Relaxed crystal structures

ZrO2 (Pbca), relaxed in r2SCAN:
{"group": "Pbca", "cell": {"a": 5.099, "b": 10.092, "c": 5.27}, "sites": [["Zr", "8c", 0.247, 0.1156, 0.0342], ["O", "8c", 0.0021, 0.0222, 0.7388], ["O", "8c", 0.1277, 0.7104, 0.3742]]}

ZrTiO4 (P2/c), relaxed in r2SCAN:
{"group": "P2/c", "cell": {"a": 5.49, "b": 5.508, "c": 5.772, "beta": 117.83}, "sites": [["Zr", "2e", 0, 0.1329, 0.25], ["Ti", "2f", 0.5, 0.6217, 0.25], ["O", "4g", 0.2149, 0.8663, 0.1639], ["O", "4g", 0.694, 0.3866, 0.1527]]}

ZrTiO4 (P2/c), relaxed in r2SCAN:
{"group": "P2/c", "cell": {"a": 4.901, "b": 5.187, "c": 5.047, "beta": 97.34}, "sites": [["Zr", "2e", 0, 0.237, 0.25], ["Ti", "2f", 0.5, 0.6948, 0.25], ["O", "4g", 0.239, 0.0777, 0.5914], ["O", "4g", 0.2558, 0.4355, 0.9942]]}

ZrTiO4 (C2/c), relaxed in r2SCAN:
{"group": "I2/c", "cell": {"a": 5.043, "b": 10.42, "c": 4.889, "beta": 96.98}, "sites": [["Zr", "4e", 0, 0.6305, 0.25], ["Ti", "4e", 0, 0.098, 0.25], ["O", "8f", 0.258, 0.0338, 0.0234], ["O", "8f", 0.157, 0.2088, 0.5123]]}

ZrTiO4 (P2), relaxed in r2SCAN:
{"group": "P2", "cell": {"a": 4.77, "b": 11.217, "c": 5.069, "beta": 91.69}, "sites": [["Ti", "1a", 0, 0.0683, 0], ["Ti", "1d", 0.5, 0.136, 0.5], ["Zr", "1c", 0.5, 0.3139, 0], ["Zr", "1b", 0, 0.3879, 0.5], ["Zr", "1a", 0, 0.5845, 0], ["Ti", "1d", 0.5, 0.6459, 0.5], ["Ti", "1c", 0.5, 0.8227, 0], ["Zr", "1b", 0, 0.8851, 0.5], ["O", "2e", 0.2309, 0.0384, 0.3275], ["O", "2e", 0.2613, 0.1642, 0.8209], ["O", "2e", 0.2828, 0.2773, 0.3353], ["O", "2e", 0.2209, 0.4299, 0.8388], ["O", "2e", 0.2425, 0.5408, 0.3392], ["O", "2e", 0.2781, 0.685, 0.8025], ["O", "2e", 0.2785, 0.7842, 0.3038], ["O", "2e", 0.2314, 0.9259, 0.8453]]}

ZrO2 (Pbcn), relaxed in r2SCAN:
{"group": "Pbcn", "cell": {"a": 4.993, "b": 5.718, "c": 5.23}, "sites": [["Zr", "4c", 0, 0.188, 0.25], ["O", "8d", 0.2739, 0.3983, 0.4277]]}

Zr4SnTa2O14 (C2/c), relaxed in r2SCAN:
{"group": "C2/c", "cell": {"a": 37.782, "b": 5.082, "c": 5.406, "beta": 94.41}, "sites": [["Sn", "4e", 0, 0.7253, 0.25], ["Ta", "8f", 0.0771, 0.2595, 0.3654], ["Zr", "8f", 0.1508, 0.2169, 0.7611], ["Zr", "8f", 0.2127, 0.2867, 0.313], ["O", "8f", 0.0334, 0.422, 0.4253], ["O", "8f", 0.0656, 0.0405, 0.0936], ["O", "8f", 0.1015, 0.4407, 0.7023], ["O", "8f", 0.1261, 0.0894, 0.4112], ["O", "8f", 0.1751, 0.4897, 0.0152], ["O", "8f", 0.1891, -0.0021, 0.071], ["O", "8f", 0.2418, 0.4411, 0.6402]]}

Zr12SnTa2W2O36 (C2), relaxed in r2SCAN:
{"group": "C2", "cell": {"a": 48.547, "b": 5.106, "c": 5.366, "beta": 95.11}, "sites": [["Sn", "2a", 0, 0.6902, 0], ["Ta", "4c", 0.0618, 0.2678, 0.1425], ["W", "4c", 0.0613, 0.7481, 0.6429], ["Zr", "4c", 0.1197, 0.2146, 0.5417], ["Zr", "4c", 0.1196, 0.7857, 0.0412], ["Zr", "4c", 0.1678, 0.2894, 0.0985], ["Zr", "4c", 0.1678, 0.7126, 0.5987], ["Zr", "4c", 0.226, 0.2112, 0.4768], ["Zr", "4c", 0.2261, 0.7913, 0.9768], ["O", "4c", 0.0279, 0.4111, 0.1603], ["O", "4c", 0.0299, 0.5931, 0.6801], ["O", "4c", 0.0547, 0.0274, 0.8675], ["O", "4c", 0.0538, 0.9496, 0.3703], ["O", "4c", 0.08, 0.4449, 0.4759], ["O", "4c", 0.0809, 0.5582, 0.9706], ["O", "4c", 0.1007, 0.0909, 0.1898], ["O", "4c", 0.1008, 0.9049, 0.6845], ["O", "4c", 0.1387, 0.4888, 0.7991], ["O", "4c", 0.1384, 0.5121, 0.2992], ["O", "4c", 0.1493, 0.9992, 0.8535], ["O", "4c", 0.1496, 0.0033, 0.3544], ["O", "4c", 0.1904, 0.438, 0.4318], ["O", "4c", 0.1904, 0.5648, 0.9323], ["O", "4c", 0.2034, 0.0652, 0.1438], ["O", "4c", 0.2034, 0.9375, 0.6441], ["O", "4c", 0.2449, 0.497, 0.7288], ["O", "4c", 0.2449, 0.5055, 0.2289]]}

Zr4GeTa2O14 (C2/c), relaxed in r2SCAN:
{"group": "C2/c", "cell": {"a": 37.432, "b": 5.08, "c": 5.396, "beta": 94.61}, "sites": [["Ge", "4e", 0, 0.6823, 0.25], ["Ta", "8f", 0.0754, 0.257, 0.3608], ["Zr", "8f", 0.1497, 0.2179, 0.7582], ["Zr", "8f", 0.2124, 0.2862, 0.3121], ["O", "8f", 0.0311, 0.4243, 0.4164], ["O", "8f", 0.064, 0.0404, 0.0878], ["O", "8f", 0.0999, 0.4403, 0.6983], ["O", "8f", 0.125, 0.0914, 0.4056], ["O", "8f", 0.1744, 0.4894, 0.0136], ["O", "8f", 0.1884, 0.9977, 0.0692], ["O", "8f", 0.2417, 0.4409, 0.6403]]}

GeTa2O6 (C2/c), relaxed in r2SCAN:
{"group": "C2/c", "cell": {"a": 16.863, "b": 4.865, "c": 5.528, "beta": 90.47}, "sites": [["Ge", "4e", 0, 0.1862, 0.25], ["Ta", "8f", 0.3318, 0.254, 0.3327], ["O", "8f", 0.4315, 0.4201, 0.3971], ["O", "8f", 0.3576, 0.0446, 0.0632], ["O", "8f", 0.218, 0.0645, 0.3507]]}

Zr6GeTa2O18 (C2/c), relaxed in r2SCAN:
{"group": "C2/c", "cell": {"a": 47.735, "b": 5.11, "c": 5.385, "beta": 95.72}, "sites": [["Ge", "4e", 0, 0.6811, 0.25], ["Ta", "8f", 0.0592, 0.257, 0.3699], ["Zr", "8f", 0.1175, 0.2172, 0.7786], ["Zr", "8f", 0.1664, 0.2875, 0.34], ["Zr", "8f", 0.2256, 0.2101, 0.7245], ["O", "8f", 0.0244, 0.4237, 0.4203], ["O", "8f", 0.0503, 0.0404, 0.0956], ["O", "8f", 0.0784, 0.4395, 0.7121], ["O", "8f", 0.0981, 0.0925, 0.4213], ["O", "8f", 0.1367, 0.4894, 0.0377], ["O", "8f", 0.1477, 0.9988, 0.0931], ["O", "8f", 0.1894, 0.4373, 0.6753], ["O", "8f", 0.2026, 0.0629, 0.3901], ["O", "8f", 0.2448, 0.4958, 0.9777]]}

Zr6GeTa2O18 (C2/c), relaxed in r2SCAN:
{"group": "C2/c", "cell": {"a": 48.342, "b": 5.107, "c": 5.37, "beta": 100.11}, "sites": [["Ge", "4e", 0, 0.6818, 0.25], ["Ta", "8f", 0.0591, 0.2574, 0.4097], ["Zr", "8f", 0.1175, 0.217, 0.8536], ["Zr", "8f", 0.1663, 0.288, 0.4397], ["Zr", "8f", 0.2257, 0.2097, 0.2156], ["O", "8f", 0.0244, 0.424, 0.4375], ["O", "8f", 0.0502, 0.0412, 0.1281], ["O", "8f", 0.0783, 0.4378, 0.7666], ["O", "8f", 0.0979, 0.0918, 0.4862], ["O", "8f", 0.1363, 0.4912, 0.1372], ["O", "8f", 0.1479, 0.9929, 0.1714], ["O", "8f", 0.1895, 0.436, 0.1708], ["O", "8f", 0.2027, 0.0675, 0.497], ["O", "8f", 0.2449, 0.4954, 0.0084]]}

Zr6GeTa2O18 (P21), relaxed in r2SCAN:
{"group": "P2_1", "cell": {"a": 25.3, "b": 5.107, "c": 5.394, "beta": 96.44}, "sites": [["Ge", "2a", 0.0447, 0.2685, 0.7589], ["Ta", "2a", 0.1393, 0.2696, 0.1419], ["Ta", "2a", 0.1377, 0.7553, 0.6253], ["Zr", "2a", 0.2507, 0.2142, 0.5158], ["Zr", "2a", 0.2491, 0.7834, 1.0155], ["Zr", "2a", 0.3421, 0.2878, 0.0807], ["Zr", "2a", 0.3423, 0.7113, 0.5815], ["Zr", "2a", 0.454, 0.2094, 0.4718], ["Zr", "2a", 0.454, 0.7899, 0.9721], ["O", "2a", 0.0706, 0.3991, 0.0801], ["O", "2a", 0.0774, 0.5487, 0.6192], ["O", "2a", 0.1178, 0.0548, 0.83], ["O", "2a", 0.1213, 0.9663, 0.3393], ["O", "2a", 0.1759, 0.4434, 0.4469], ["O", "2a", 0.175, 0.5723, 0.9506], ["O", "2a", 0.2125, 0.0917, 0.1551], ["O", "2a", 0.2125, 0.9117, 0.6588], ["O", "2a", 0.2859, 0.4896, 0.7755], ["O", "2a", 0.2861, 0.5097, 0.276], ["O", "2a", 0.3068, 0.9995, 0.8308], ["O", "2a", 0.3069, 0.0002, 0.3321], ["O", "2a", 0.3857, 0.4373, 0.4181], ["O", "2a", 0.3857, 0.5615, 0.918], ["O", "2a", 0.4103, 0.0617, 0.1356], ["O", "2a", 0.4104, 0.9371, 0.6356], ["O", "2a", 0.4902, 0.4954, 0.7268], ["O", "2a", 0.4902, 0.5037, 0.2267]]}
